Relaxed structures: amorphous Hf66Si34 oxynitride with 31% N

A learned potential made each cell by melting and quenching, and DFT then relaxed it at 0 K.

A cell of the glass, with its volume free (Hf24N20O44Si13), relaxed in r2SCAN+rVV10:
101
Lattice="11.0065 0 0 0 11.0065 0 0 0 11.0065" pbc="T T T"
Hf 0.519 1.673 0.117
O 8.043 8.962 0.147
N 7.156 0.285 0.624
O 1.645 3.316 0.595
Si 1.625 4.961 0.616
Hf 8.885 4.164 1.036
O 7.82 6.646 0.979
Hf 8.99 10.552 0.988
O 10.087 2.683 1.078
O 3.16 5.091 1.177
O 2.296 1.094 1.448
Hf 3.529 2.879 1.392
O 0.054 0.019 1.47
Hf 6.115 7.985 1.482
O 5.225 1.768 1.592
O 0.519 5.38 1.704
O 9.976 7.874 2.127
O 5.314 9.625 2.221
O 2.044 9.408 2.307
Si 1.488 10.915 2.27
Si 8.565 7.106 2.418
Hf 6.209 0.277 2.534
N 5.211 6.883 2.846
O 8.036 3.185 2.91
N 8.374 0.024 3.02
N 9.034 5.605 3.042
O 2.158 7.044 3
Hf 3.697 5.665 3.115
N 4.034 3.618 3.243
Hf 0.15 6.583 3.238
N 7.561 8.234 3.201
Si 2.176 8.544 3.738
N 1.45 0.296 3.928
Si 8.196 4.505 4.027
O 0.519 3.144 4.067
Si 8.021 9.66 4.064
O 4.752 0.982 4.241
Hf 8.698 1.81 4.348
Si 0.922 1.714 4.646
O 6.671 4.681 4.567
Hf 5.427 8.125 4.552
N 0.67 8.394 4.62
Hf 5.336 3.189 4.73
N 3.502 9.071 4.651
N 6.479 10.01 4.721
N 0.561 5.548 5.038
O 3.534 5.932 5.09
N 6.935 1.713 5.248
N 9.169 3.735 5.173
O 9.159 9.675 5.205
O 10.483 1.139 5.271
Hf 3.192 11.004 5.324
Si 10.797 4.059 5.367
Si 5.9 0.391 5.489
Hf 0.003 10.067 5.65
O 2.059 1.901 5.8
O 9.062 6.841 5.799
O 6.144 7.236 6.124
Hf 2.4 4.867 6.268
O 4.286 3.53 6.359
Hf 10.923 7.062 6.445
N 4.74 0.199 6.688
N 0.47 3.675 6.916
O 1.858 10.678 6.971
Hf 7.686 6.639 7.21
O 10.943 8.91 7.277
N 1.579 6.311 7.547
O 10.409 0.482 7.842
Hf 1.058 1.759 7.771
O 7.511 4.861 8.182
O 9.882 6.407 8.21
O 3.021 1.717 8.33
O 3.122 4.565 8.287
Hf 4.39 3.063 8.393
O 5.098 9.05 8.39
Hf 3.744 10.753 8.442
O 8.875 2.542 8.517
O 7.853 0.027 8.624
O 6.3 2.567 8.633
Si 9.159 0.941 8.807
Hf 10.947 4.781 8.845
N 7.7 7.945 8.786
Si 2.519 5.977 8.912
Si 7.616 3.496 9.027
Hf 0.798 9.608 9.003
O 3.94 6.653 9.298
N 2.717 9.067 9.339
O 0.39 2.83 9.393
Si 4.163 8.237 9.481
O 1.329 0.428 9.634
Hf 6.767 9.646 9.567
O 5.168 0.307 9.692
N 1.402 5.613 10.1
Hf 9.069 7.324 10.14
O 10.543 8.667 10.169
O 9.705 0.667 10.347
O 4.36 3.018 10.491
O 9.661 5.228 10.463
N 7.5 3.425 10.729
O 5.226 8.393 10.731
Hf 6.122 1.817 10.763

A cell of the glass, with its volume free (Hf25N20O44Si12), relaxed in r2SCAN+rVV10:
101
Lattice="10.8156 0 0 0 10.8156 0 0 0 10.8156" pbc="T T T"
Hf 0.947 10.192 0.204
Si 6.444 1.656 0.272
Si 2.287 7.075 0.291
Hf 7.871 10.072 0.46
O 5.853 0.139 0.579
N 9.057 3.785 0.623
O 3.873 7.444 0.609
Hf 1.59 2.4 0.702
Hf 4.47 9.461 0.692
N 1.123 8.207 0.783
Si 7.664 6.922 0.949
Hf 10.745 5.046 1.133
O 2.002 5.694 1.059
O 9.829 9.841 1.099
N 2.797 10.485 1.146
N 6.772 8.355 1.279
O 9.244 6.787 1.474
O 6.422 2.676 1.554
N 6.88 5.598 1.619
O 4.274 4.774 2.1
O 0.791 0.694 2.245
O 3.063 1.997 2.174
O 1.083 3.708 2.168
Hf 5.116 6.699 2.229
Hf 10.578 8.107 2.33
O 7.615 10.806 2.373
Hf 7.858 4.013 2.476
Si 2.434 0.49 2.611
O 4.649 8.923 2.67
Hf 4.798 2.823 2.83
Hf 9.571 0.239 2.949
O 0.468 6.24 2.875
Hf 2.501 5.101 3.058
O 9.012 2.116 3.432
O 3.318 6.877 3.37
Hf 6.719 9.216 3.384
N 8.958 8.958 3.486
O 5.206 1.106 3.647
N 9.586 4.492 3.728
O 6.356 3.813 3.935
O 6.248 7.188 3.891
O 0.987 8.605 4.002
N 2.74 0.054 4.211
Si 10.661 5.651 4.317
Si 9.929 2.973 4.54
Hf 3.037 8.689 4.479
N 3.777 3.801 4.551
O 10.253 0.044 4.756
N 0.715 2.46 4.913
O 1.311 5.116 4.859
N 5.542 9.494 5.089
Si 5.374 3.936 5.282
O 10.126 6.77 5.279
Hf 9.928 8.766 5.269
Hf 4.616 0.409 5.406
Hf 1.192 0.525 5.784
Hf 5.654 7.413 5.831
Hf 2.157 3.49 5.896
O 5.515 2.411 6.004
O 9.12 3.093 5.982
N 3.676 7.442 6.018
N 5.791 5.282 6.225
O 8.377 8.459 6.439
N 2.959 9.938 6.599
O 0.124 9.804 6.767
N 2.354 1.773 7.095
O 10.522 1.4 7.409
Si 9.157 2.303 7.405
O 7.708 1.669 7.646
O 1.158 4.287 7.563
O 1.019 7.634 7.55
O 6.17 8.381 7.599
O 5.34 0.32 7.721
O 4.322 3.79 7.89
Si 5.255 5.114 7.855
Hf 3.22 7.93 7.948
Hf 5.911 2.401 8.031
O 9.201 6.121 8.007
Si 0.426 9.08 8.16
Hf 8.212 7.95 8.294
Hf 3.136 0.197 8.357
O 4.623 6.467 8.419
Hf 0.483 5.904 8.491
Si 5.781 9.685 8.507
O 6.646 4.461 8.645
Hf 0.951 2.494 8.672
N 9.479 3.196 8.87
O 9.868 8.82 8.999
N 1.581 9.825 9.097
N 4.338 9.372 9.319
O 7.219 9.664 9.324
O 2.151 6.744 9.493
Hf 8.461 4.928 9.551
O 2.502 1.657 9.78
O 5.459 2.183 9.947
O 7.725 6.84 10.093
O 10.305 5.863 10.168
O 1.069 3.885 10.295
Si 9.355 2.331 10.461
N 0.002 1.441 10.553
N 8.039 1.285 10.684

A cell of the glass, with its volume free (Hf24N20O44Si13), relaxed in r2SCAN+rVV10:
101
Lattice="10.7507 0 0 0 10.7507 0 0 0 10.7507" pbc="T T T"
Hf 3.627 5.891 0.228
N 7.756 0.094 0.457
N 6.742 2.874 0.56
N 4.157 3.706 0.577
O 1.885 4.988 0.581
Si 2.44 3.447 0.737
O 2.072 0.514 0.765
O 10.529 6.415 0.877
O 0.812 8.851 0.876
Hf 9.617 9.583 0.859
Hf 0.293 1.796 1.145
O 6.432 8.467 1.083
O 7.913 5.377 1.222
O 5.445 6.14 1.241
Si 3.586 0.374 1.291
O 4.262 9.633 1.266
N 9.294 3.174 1.807
Hf 7.884 1.507 1.918
Hf 5.936 4.291 1.928
O 3.085 6.949 1.88
N 1.728 2.855 2.146
Hf 0.999 5.966 2.331
N 9.861 0.499 2.363
Hf 4.844 7.818 2.453
Si 8.822 4.593 2.595
O 9.212 8.581 2.725
O 3.747 1.078 2.769
O 6.479 1.132 3.166
O 10.021 5.367 3.271
O 0.879 7.543 3.439
O 7.451 4.266 3.46
N 4.839 3.927 3.551
O 2.236 4.939 3.613
O 6.679 6.82 3.609
Hf 3.093 3.001 3.8
Si 10.326 8.262 3.948
N 5.441 9.172 3.851
Hf 7.485 8.611 3.974
Si 9.956 0.246 4.077
Hf 5.005 0.378 4.289
O 0.127 9.712 4.469
N 4.299 6.481 4.583
O 8.467 10.554 4.681
O 10.577 1.49 4.944
Hf 6.063 5.119 4.886
Si 2.835 5.699 4.931
O 9.204 7.661 4.988
O 3.749 1.751 5.301
O 3.576 9.775 5.539
O 1.76 6.585 5.673
Hf 4.913 8.074 5.743
O 2.831 4.21 5.794
O 6.105 0.775 6
N 6.929 8.67 5.991
O 5.631 3.757 6.405
O 8.084 5.02 6.369
Si 0.066 1.59 6.594
O 6.105 6.383 6.572
Hf 7.712 10.443 6.715
Hf 8.223 7.18 6.815
Si 2.659 10.243 6.84
N 0.403 3.243 6.959
Hf 4.764 1.893 7.109
O 1.621 8.938 7.073
N 1.317 0.595 7.211
Si 2.014 3.806 7.225
O 10.227 6.382 7.18
N 9.425 0.869 7.368
O 3.831 7.613 7.418
Hf 9.6 4.5 7.587
Hf 1.444 6.967 7.566
O 8.989 8.946 7.576
N 3.867 0.174 7.89
O 2.967 2.677 7.884
Hf 6.407 4.726 8.014
O 2.011 5.135 8.145
Hf 10.721 9.868 8.192
O 6.935 0.143 8.644
N 8.067 3.462 8.682
O 7.655 6.354 8.711
O 5.406 2.924 8.898
Si 4.415 7.442 8.908
Hf 2.518 0.997 9.255
Hf 8.62 1.195 9.301
N 0.376 7.812 9.259
O 5.689 8.438 9.341
N 5.126 5.935 9.38
O 1.852 9.888 9.401
O 9.856 5.32 9.543
N 3.016 7.574 9.909
N 10.164 10.702 9.978
O 1.755 2.65 10.25
Si 10.072 6.844 10.164
O 9.931 2.453 10.274
Si 1.617 8.529 10.256
Si 5.224 2.601 10.499
Hf 6.843 6.959 10.546
O 8.764 7.833 10.547
Hf 5.975 10.135 10.485
Hf 8.676 3.964 10.591
N 4.531 1.027 10.683

A cell of the glass, with its volume free (Hf25N20O46Si13), relaxed in r2SCAN+rVV10:
104
Lattice="10.8932 0 0 0 10.8932 0 0 0 10.8932" pbc="T T T"
O 10.573 9.376 0.021
Si 7.085 0.511 0.118
Hf 4.415 2.761 0.298
O 5.045 7.267 0.412
O 5.917 1.532 0.464
O 8.496 0.993 0.717
O 9.111 5.192 0.728
Hf 9.336 7.577 0.726
Si 0.857 10.339 0.686
O 6.696 10 0.915
Si 2.072 4.295 1.015
O 3.653 4.895 1.033
O 2.401 2.675 1.074
O 7.369 7.607 1.126
Hf 3.46 8.267 1.152
O 1.782 9.373 1.669
N 0.417 0.582 1.853
N 9.178 9.151 2.274
Hf 9.322 0.361 2.383
O 4.981 3.278 2.401
Si 9.136 4.957 2.378
O 4.93 8.889 2.457
N 1.619 4.607 2.617
N 9.957 6.531 2.638
Hf 6.951 8.925 2.638
N 9.749 3.422 2.913
O 2.938 7.24 2.907
Hf 0.807 2.691 2.994
O 7.666 5.164 3.067
Hf 3.898 5.126 3.211
O 7.503 10.838 3.34
O 5.335 6.454 3.422
Si 9.641 8.029 3.506
Hf 1.203 10.17 3.607
Hf 1.026 6.485 3.706
Si 5.663 2.729 3.786
O 2.1 1.342 4.026
N 0.284 8.444 4.034
O 10.336 0.78 4.239
N 5.009 1.217 4.238
O 7.204 2.194 4.211
N 3.168 9.979 4.21
Hf 4.24 8.271 4.311
O 8.171 7.915 4.38
Si 6.503 0.431 4.552
Si 3.475 0.661 4.712
N 5.268 4.1 4.73
O 5.968 9.625 4.661
O 2.719 5.642 4.791
Hf 6.814 5.663 4.76
Hf 9.223 2.883 4.972
N 0.519 3.15 5.091
N 0.072 6.02 5.392
O 5.805 7.393 5.599
N 8.324 4.503 5.746
Hf 0.855 1.312 6.026
O 1.225 10.166 6.046
O 7.162 0.273 6.072
O 3.164 1.168 6.238
Hf 1.429 4.643 6.182
Hf 7.254 8.928 6.221
O 3.256 8.229 6.343
Si 4.831 3.999 6.385
N 3.244 3.981 6.782
Hf 9.57 5.729 6.784
N 9.724 1.792 6.909
O 5.727 5.276 6.958
O 8.067 7.152 7.086
Si 2.071 9.192 7.077
O 5.474 2.814 7.337
O 8.821 9.629 7.321
Hf 4.882 7.225 7.395
O 5.966 8.911 7.749
Hf 8.141 0.675 7.837
N 1.286 1.897 7.971
Hf 3.248 2.368 8.034
N 0.344 5.129 8.003
N 0.931 8.349 8.046
O 3.034 10.057 8.122
Si 10.587 1.801 8.472
O 3.4 6.376 8.453
Hf 6.757 3.964 8.615
N 8.442 5.23 8.741
Si 7.739 6.774 8.726
O 7.64 2.305 8.854
Hf 10.087 9.13 8.899
O 10.01 0.296 8.961
Hf 1.419 6.624 9.1
N 6.07 6.674 9.084
O 7.115 10.693 9.524
O 3.527 3.741 9.581
N 8.339 8.079 9.639
Si 3.281 10.574 9.636
O 3.924 1.178 9.651
O 10.209 2.773 9.687
Hf 10.13 4.689 9.893
Hf 4.41 5.762 10.147
O 10.576 6.92 10.079
Hf 6.346 8.585 10.298
O 1.825 10.708 10.341
O 5.807 4.158 10.356
O 4.236 9.535 10.449
O 1.146 4.809 10.711
O 2.567 7.033 10.752

A cell of the glass, with its volume free (Hf25N20O44Si12), relaxed in r2SCAN+rVV10:
101
Lattice="10.7646 0 0 0 10.7646 0 0 0 10.7646" pbc="T T T"
N 4.124 3.873 0.1
Hf 6.121 4.993 0.25
O 0.106 5.371 0.318
Hf 3.913 7.522 0.533
Hf 7.902 8.826 0.489
Hf 2.743 10.68 0.555
Hf 9.402 3.851 0.699
O 1.947 8.774 0.672
O 10.3 1.642 0.831
Hf 1.975 4.473 0.942
N 4.507 1.087 1.101
O 7.95 5.037 1.131
Hf 0.616 7.256 1.178
Si 4.403 2.767 1.404
O 9.597 8.178 1.411
O 6.956 10.507 1.475
N 2.539 6.205 1.654
O 5.898 3.358 1.834
O 5.127 6.095 1.86
O 0.291 3.973 2.161
O 4.772 8.531 2.208
O 1.416 0.883 2.333
O 8.631 2.633 2.262
O 7.288 7.864 2.306
N 3.115 3.074 2.493
Si 5.823 7.343 2.689
Hf 5.409 10.561 2.795
Hf 10.054 1.268 2.892
Si 2.567 1.606 3.247
O 0.42 7.295 3.154
O 9.515 10.186 3.243
O 3.523 0.282 3.538
Hf 7.113 2.808 3.489
Hf 9.398 8.245 3.534
Hf 3.683 5.541 3.639
O 5.833 1.402 3.778
Si 0.264 4.147 3.795
O 5.423 6.764 4.14
O 10.696 2.643 4.21
O 1.804 4.6 4.3
N 10.125 5.337 4.515
O 8.341 1.583 4.583
O 2.831 6.967 4.624
O 7.105 4.433 4.66
O 5.424 9.561 4.733
O 2.121 1.86 4.843
N 8.024 7.509 4.937
N 4.376 4.431 5.266
Hf 1.033 6.532 5.272
O 10.64 8.347 5.314
Hf 8.548 5.708 5.633
Hf 3.917 10.646 5.725
O 10.373 0.722 5.772
Hf 6.152 7.906 5.767
Si 5.942 4.414 5.913
Si 1.174 1.025 6.022
N 1.863 10.248 5.982
Si 8.974 1.544 6.076
Hf 2.601 3.574 6.19
O 4.202 1.7 6.434
Si 0.742 9.069 6.472
O 6.601 5.801 6.613
O 9.134 3.033 6.718
N 6.405 3.138 6.913
N 1.47 5.161 6.921
O 8.22 0.634 7.234
O 4.669 7.271 7.166
N 1.597 7.764 7.205
N 1.537 2.035 7.302
O 4.422 9.92 7.421
Si 5.015 2.521 7.604
O 9.23 6.048 7.562
N 7.009 8.388 7.557
Hf 3.05 6.335 7.808
O 10.556 9.495 7.778
N 3.862 3.794 7.933
Hf 8.406 9.641 8.302
Hf 7.998 3.059 8.433
Hf 7.373 6.507 8.566
Hf 0.162 5.559 8.832
Hf 5.209 8.765 8.79
Si 1.265 1.538 8.888
O 5.377 1.707 8.949
O 10.395 1.46 9.038
Hf 1.409 8.83 9.078
N 6.982 4.62 9.259
O 3.204 7.798 9.3
Si 3.162 3.833 9.439
O 9.694 4.036 9.383
N 1.857 0.081 9.554
N 2.225 5.25 9.576
O 8.496 7.784 9.638
N 6.809 9.907 9.629
O 0.302 7.399 9.79
O 2.004 2.666 9.902
N 8.025 1.927 10.233
N 5.724 7.001 10.168
Si 9.486 1.049 10.332
O 9.321 10.193 10.316
Hf 6.246 0.821 10.525
O 4.291 9.553 10.637

A cell of the glass, with its volume free (Hf24N20O44Si13), relaxed in r2SCAN+rVV10:
101
Lattice="10.6947 0 0 0 10.6947 0 0 0 10.6947" pbc="T T T"
Si 6.515 1.031 0.056
Si 9.683 6.788 0.161
N 1.199 9.072 0.151
Hf 4.374 9.521 0.244
Hf 10.084 1.406 0.445
O 0.427 6.033 0.515
O 10.202 3.481 0.675
O 7.942 1.524 0.777
O 6.309 7.037 0.889
O 3.071 0.082 0.988
N 2.362 3.177 1.212
O 3.206 7.958 1.207
O 9.031 7.751 1.279
N 5.489 1.528 1.37
Hf 4.334 6.107 1.538
Hf 3.589 1.68 2.043
Hf 0.829 4.32 2.046
O 5.695 9.255 2.145
Hf 1.742 9.532 2.101
O 0.398 0.435 2.215
Hf 7.429 8.131 2.339
O 8.144 4.016 2.413
O 4.844 4.315 2.382
Hf 7.166 2.311 2.528
O 2.428 5.61 2.574
O 10.146 5.789 3.131
O 4.506 7.173 3.213
O 3.287 10.337 3.302
Si 8.654 5.138 3.424
N 8.433 1.132 3.536
N 7.589 6.443 3.542
N 0.381 3.134 3.723
N 1.283 8.226 3.669
O 8.85 8.939 3.691
Hf 10.469 1.192 3.949
Si 4.607 3.826 3.921
Hf 4.711 9.144 3.954
N 3.724 2.343 4.153
O 6.152 3.133 4.267
Hf 2.72 6.607 4.274
Hf 10.289 7.553 4.41
O 5.834 0.116 4.524
O 6.527 8.423 4.81
Hf 7.886 10.419 4.869
O 1.597 0.704 4.984
O 8.89 4.572 4.963
N 4.078 5.029 4.959
Si 7.197 6.958 5.094
Si 2.696 1.851 5.462
N 1.129 5.913 5.482
O 3.72 7.983 5.499
Hf 0.297 4.01 5.563
Hf 5.54 1.682 5.744
N 9.775 10.659 5.691
O 6.529 5.73 5.936
O 8.484 7.306 6.014
O 1.962 3.094 6.21
Si 5.047 5.036 6.305
N 7.462 1.461 6.409
Hf 7.754 3.626 6.4
N 0.146 8.041 6.518
Hf 0.908 10.043 6.471
N 3.727 1.121 6.678
O 9.71 2.857 6.664
N 5.6 3.525 6.838
Si 0.793 6.532 7.036
O 2.664 9.482 7.379
Hf 9.277 1.026 7.524
O 0.817 1.101 7.475
Hf 3.88 7.734 7.54
O 4.565 5.881 7.584
N 5.267 9.407 7.636
O 10.422 5.466 7.714
Si 3.95 10.487 7.72
Hf 9.163 8.153 7.757
O 7.924 9.789 7.896
O 2 6.865 8.119
O 7.906 4.116 8.271
O 10.39 9.872 8.302
Si 6.572 9.332 8.744
Hf 2.164 1.815 8.778
Hf 5.596 3.622 8.918
O 7.046 7.67 9.029
O 3.642 0.289 9.23
O 9.451 2.131 9.254
O 6.416 1.93 9.412
N 3.724 3.147 9.399
O 1.256 3.767 9.376
Hf 9.741 4.151 9.359
N 10.151 7.737 9.513
O 3.822 8.086 9.556
Si 10.536 9.384 9.929
O 5.81 5.274 10.025
O 1.059 1.091 10.183
Si 6.979 6.376 10.198
Hf 1.922 7.282 10.217
N 6.297 10.087 10.233
N 8.53 5.684 10.316
Si 2.624 3.939 10.377
O 9.404 10.274 10.624
O 3.034 5.531 10.667
